Relaxed crystal structures

RaNiO3 (P63/mmc), relaxed in HSE06:
{"group": "P6_3/mmc", "cell": {"a": 5.789, "c": 4.797}, "sites": [["Ra", "2d", "1/3", "2/3", 0.75], ["Ni", "2a", 0, 0, 0], ["O", "6h", 0.1416, 0.2832, 0.25]]}

RaMnO3 (P63/mmc), relaxed in HSE06:
{"group": "P6_3/mmc", "cell": {"a": 5.852, "c": 4.849}, "sites": [["Ra", "2d", "1/3", "2/3", 0.75], ["Mn", "2a", 0, 0, 0], ["O", "6h", 0.1435, 0.287, 0.25]]}

BaPtO3 (P63cm), relaxed in HSE06:
{"group": "P6_3cm", "cell": {"a": 9.838, "c": 5.546}, "sites": [["Ba", "6c", 0.3341, 0, 0.84], ["Pt", "2a", 0, 0, 0.9568], ["Pt", "4b", "1/3", "2/3", 0.2205], ["O", "6c", 0.1494, 0, 0.2053], ["O", "12d", 0.4826, 0.6672, 0.472]]}

RaNiO3 (Imma), relaxed in HSE06:
{"group": "Imma", "cell": {"a": 5.671, "b": 4.788, "c": 11.639}, "sites": [["Ra", "4e", 0, 0.25, 0.3655], ["Ni", "4a", 0, 0, 0], ["O", "4e", 0, 0.25, 0.1218], ["O", "8i", 0.2195, 0.25, 0.9403]]}

RaNiO3 (P21/m), relaxed in HSE06:
{"group": "P2_1/m", "cell": {"a": 7.901, "b": 3.898, "c": 10.184, "beta": 90.78}, "sites": [["Ra", "2e", 0.1465, 0.25, 0.2657], ["Ra", "2e", 0.6477, 0.25, 0.3475], ["Ni", "2e", 0.1298, 0.25, 0.9558], ["Ni", "2e", 0.6158, 0.25, 0.9471], ["O", "2e", 0.0751, 0.25, 0.6463], ["O", "2e", 0.1809, 0.25, 0.766], ["O", "2e", 0.3738, 0.25, 0.0154], ["O", "2e", 0.5637, 0.25, 0.7448], ["O", "2e", 0.6476, 0.25, 0.6171], ["O", "2e", 0.8761, 0.25, 0.9652]]}
